Relaxed surfaces of Sb2Si2O7 (C2/m)

Miller indices refer to the conventional cell with roughly a = 6.9 Å, b = 9.2 Å, c = 4.7 Å, beta = 101.0°. A slab's termination, or an adsorbate's site, needn't be the most stable one. Unless it was free, the lattice is the bulk crystal's, which may come from another functional.

A (001) slab (21 O, 6 Sb and 6 Si atoms), relaxed in r2SCAN with the first 13 atoms held:
33
Lattice="5.7707 0 0 -1.5724 5.5523 0 0 0 28.0083" pbc="T T F"
Sb 3.057 1.231 11.716
Sb 0.352 3.277 11.716
O 2.177 2.879 12.776
O 1.731 0.068 12.97
O -0.406 1.684 12.97
Si 0.38 0.503 13.735
O 3.606 4.769 14.004
Si 2.634 3.483 14.274
O 3.42 2.301 15.039
O 1.282 3.918 15.039
O 0.837 1.107 15.233
Sb 2.662 0.709 16.292
Sb -0.043 2.755 16.292
Sb 3.548 1.797 7.419
O 2.996 3.494 8.168
O 2.108 0.788 8.33
O -0.466 1.657 8.353
Si 0.731 0.94 9.186
Si 3.179 3.96 9.742
O -1.409 5.088 9.732
O 1.803 4.441 10.411
O 3.875 2.726 10.541
O 1.206 1.735 10.571
O 1.807 2.251 17.437
O 4.909 1.26 17.467
O -0.361 5.097 17.597
Si 5.605 0.026 18.267
O 2.851 4.45 18.277
Si 2.283 3.046 18.822
O 3.48 2.329 19.655
O 0.905 3.197 19.678
O 0.018 0.491 19.84
Sb -0.534 2.189 20.589

A (001) slab (21 O, 6 Sb and 6 Si atoms), relaxed in r2SCAN with the first 13 atoms held:
33
Lattice="5.7707 0 0 -1.5724 5.5523 0 0 0 27.7388" pbc="T T F"
Si 0.775 1.025 11.447
O 4.001 5.291 11.716
Si 3.029 4.005 11.986
O 3.815 2.824 12.751
O 1.677 4.44 12.751
O 1.232 1.629 12.945
Sb 3.057 1.231 14.004
Sb 0.352 3.277 14.004
O 2.177 2.879 15.064
O 1.731 0.068 15.258
O -0.406 1.684 15.258
Si 0.38 0.503 16.023
O 3.606 4.769 16.292
O 0.138 0.182 6.78
Si 3.59 4.748 7.668
O 4.302 3.434 8.285
O 2.132 5.075 8.285
O 1.676 2.216 8.364
Sb 3.291 1.716 9.328
Sb 0.755 3.634 9.328
O 2.559 3.384 10.536
O 2.121 0.565 10.684
O -0.034 2.195 10.684
Si 2.639 3.49 16.534
O 3.41 2.339 17.377
O 1.321 3.918 17.377
O 0.829 1.096 17.521
Sb 2.745 0.743 18.536
Sb -0.033 2.843 18.536
O 1.53 2.023 19.78
O 4.892 1.205 19.954
O -0.173 5.036 19.954
Si 0.576 0.762 20.498
